Relaxed structures from a DFT study of these cases:
- Si on Pd's site in PdSi (Pnma)
- Si on Pd's site paired with interstitial Pd in PdSi (Pnma)
- interstitial Si in PdSi (Pnma)
- Pd on Si's site in PdSi (Pnma)
- Pd vacancy in PdSi (Pnma)
- Si vacancy in PdSi (Pnma)

They can include metastable forms and reference structures, such as a clean host or a free molecule. Learned potentials proposed many of the starting structures, and made any amorphous part.

A periodic cell (Pd49Si47), relaxed in r2SCAN:
96
Lattice="0 -10.3501 6.1305 0 10.3501 6.1305 -11.1664 0 -6.1305" pbc="T T T"
Pd -11.155 0.86 -4.965
Si -10.179 -2.588 -2.635
Si -10.209 0.86 -2.63
Si -10.171 4.318 -2.629
Pd -8.397 -4.33 -1.915
Pd -8.397 -0.845 -1.915
Pd -8.399 2.59 -1.892
Pd -5.598 -0.822 -1.22
Pd -5.602 2.619 -1.158
Si -7.434 -2.588 -0.494
Si -7.387 -6.037 -0.438
Si -7.387 0.861 -0.438
Si -1.822 0.861 -0.45
Si -7.435 4.28 -0.4
Si -9.348 -4.3 0.435
Si -9.348 -0.875 0.435
Si -3.794 -0.899 0.437
Si -9.34 6.04 0.429
Si -9.352 -7.74 0.454
Si -9.352 2.565 0.454
Si -3.771 2.568 0.455
Pd -5.606 -2.588 0.967
Pd -11.146 -6.033 1.173
Pd -5.57 -6 1.177
Pd -5.57 0.825 1.176
Pd -11.145 0.858 1.173
Pd -5.572 4.221 1.244
Pd -11.155 4.315 1.166
Pd -11.1 7.762 1.151
Pd -2.682 -2.588 1.79
Pd -8.372 -9.477 1.902
Pd -8.347 -6.011 1.893
Pd -8.348 -2.588 1.878
Pd -8.347 0.836 1.893
Pd -2.78 0.833 1.878
Pd -8.372 4.301 1.902
Pd -2.771 4.303 1.904
Pd -8.35 7.762 1.891
Si -0.987 -4.296 2.621
Si -0.987 -0.879 2.621
Si -0.979 2.586 2.627
Si -6.558 6.013 2.611
Si -6.558 9.512 2.611
Si -6.561 -7.694 2.654
Si -6.41 -4.164 2.715
Si -6.41 -1.011 2.715
Si -6.561 2.519 2.653
Si -4.6 -9.441 3.517
Si -4.611 -5.955 3.514
Si -10.174 -2.588 3.483
Pd -4.75 -2.588 3.516
Si -4.611 0.78 3.514
Si -10.171 0.857 3.502
Si -10.209 4.315 3.501
Si -4.599 4.265 3.517
Si -4.607 7.762 3.502
Pd -2.807 -7.736 4.241
Pd -8.389 -4.301 4.225
Pd -8.389 -0.875 4.225
Pd -8.399 2.585 4.238
Pd -2.807 2.56 4.241
Pd -2.803 6.04 4.225
Pd -2.803 9.485 4.225
Pd -2.766 -4.413 4.268
Pd -2.766 -0.762 4.268
Pd -5.598 5.997 4.911
Pd -0.009 6.036 4.946
Pd -0.013 -7.767 4.963
Pd 0.001 -4.302 4.957
Pd 0.001 -0.874 4.957
Pd -5.602 2.555 4.972
Pd -0.013 2.592 4.963
Pd -5.71 -4.489 5.134
Pd -5.71 -0.686 5.134
Si -1.879 -2.588 5.626
Si -1.802 -6.057 5.719
Si -7.339 -2.588 5.672
Si -7.435 0.894 5.731
Si -1.802 0.882 5.719
Si -1.822 4.313 5.681
Si -1.784 7.762 5.664
Si -3.786 -4.322 6.551
Si -9.34 -0.866 6.559
Si -3.787 -0.854 6.551
Si -3.771 2.606 6.585
Si -3.794 6.074 6.567
Pd -5.569 -2.588 7.323
Pd -0.013 -2.588 7.283
Pd -5.572 0.954 7.375
Pd -2.785 -2.588 8.01
Pd -2.771 0.872 8.034
Pd -2.78 4.341 8.009
Si -0.987 -4.306 8.743
Si -0.987 -0.87 8.743
Si -0.979 2.589 8.758
Pd -0.009 -0.861 11.076

A periodic cell (Pd47Si49), relaxed in r2SCAN:
96
Lattice="0 -10.3501 6.1305 0 10.3501 6.1305 -11.1664 0 -6.1305" pbc="T T T"
Pd -11.148 0.866 -4.964
Si -10.189 -2.587 -2.635
Si -10.182 0.847 -2.622
Si -10.192 4.323 -2.631
Pd -8.381 -4.294 -1.885
Pd -8.381 -0.88 -1.885
Pd -8.405 2.603 -1.903
Pd -5.605 -0.768 -1.225
Pd -5.602 2.591 -1.185
Si -1.809 0.863 -0.453
Si -7.4 -6.048 -0.447
Si -7.263 -2.587 -0.434
Si -7.4 0.874 -0.447
Si -7.418 4.307 -0.435
Si -9.349 -7.752 0.439
Si -9.338 -4.295 0.434
Si -9.338 -0.879 0.433
Si -3.781 -0.782 0.402
Si -9.349 2.577 0.439
Si -3.757 2.596 0.426
Si -9.357 6.042 0.442
Pd -5.552 -6.09 1.155
Pd -11.137 -6.028 1.166
Pd -11.148 -2.587 1.17
Pd -11.137 0.853 1.166
Pd -5.552 0.916 1.155
Pd -11.148 4.31 1.167
Pd -5.566 4.293 1.154
Si -5.616 -2.587 1.414
Pd -2.913 -2.587 1.832
Pd -8.359 -9.489 1.896
Pd -8.349 -6.008 1.888
Pd -8.344 -2.587 1.859
Pd -8.349 0.833 1.887
Pd -2.761 0.873 1.896
Pd -8.359 4.314 1.896
Pd -2.765 4.308 1.895
Pd -8.353 7.763 1.901
Si -6.576 -7.767 2.621
Si -0.983 -4.312 2.619
Si -0.983 -0.862 2.619
Si -6.576 2.593 2.621
Si -0.962 2.596 2.622
Si -6.555 6.022 2.607
Si -6.555 9.504 2.607
Si -6.511 -4.396 2.677
Si -6.511 -0.779 2.677
Si -4.603 -9.441 3.463
Si -4.614 -6.05 3.493
Si -10.19 -2.587 3.493
Si -10.192 0.853 3.5
Si -4.614 0.875 3.493
Si -10.182 4.328 3.509
Si -4.603 4.266 3.463
Si -4.636 7.763 3.515
Si -4.596 -2.587 3.657
Pd -2.8 -7.75 4.229
Pd -8.387 -4.298 4.235
Pd -2.819 -4.312 4.216
Pd -8.387 -0.876 4.235
Pd -2.819 -0.863 4.216
Pd -8.405 2.573 4.227
Pd -2.8 2.575 4.229
Pd -2.824 6.056 4.229
Pd -2.824 9.47 4.229
Pd -5.602 2.585 4.946
Pd -5.605 5.943 4.906
Pd -0.019 -7.756 4.956
Pd -5.606 -4.345 5.003
Pd -0.009 -4.297 4.958
Pd -0.009 -0.877 4.958
Pd -5.606 -0.829 5.003
Pd -0.019 2.582 4.956
Pd -0.021 6.044 4.961
Si -1.807 -6.025 5.69
Si -7.405 -2.587 5.705
Si -1.822 -2.587 5.689
Si -7.418 0.868 5.696
Si -1.807 0.851 5.69
Si -1.809 4.313 5.678
Si -1.831 7.763 5.695
Si -3.781 5.958 6.532
Si -3.753 -4.317 6.574
Si -9.357 -0.866 6.572
Si -3.753 -0.858 6.574
Si -3.757 2.58 6.557
Pd -5.568 -2.587 7.304
Pd -5.566 0.882 7.284
Pd -0.013 7.763 7.31
Pd -2.782 -2.587 8.029
Pd -2.764 0.868 8.026
Pd -2.761 4.303 8.027
Si -0.979 -4.31 8.759
Si -0.979 -0.864 8.76
Si -0.962 2.579 8.753
Pd -0.021 -0.868 11.091
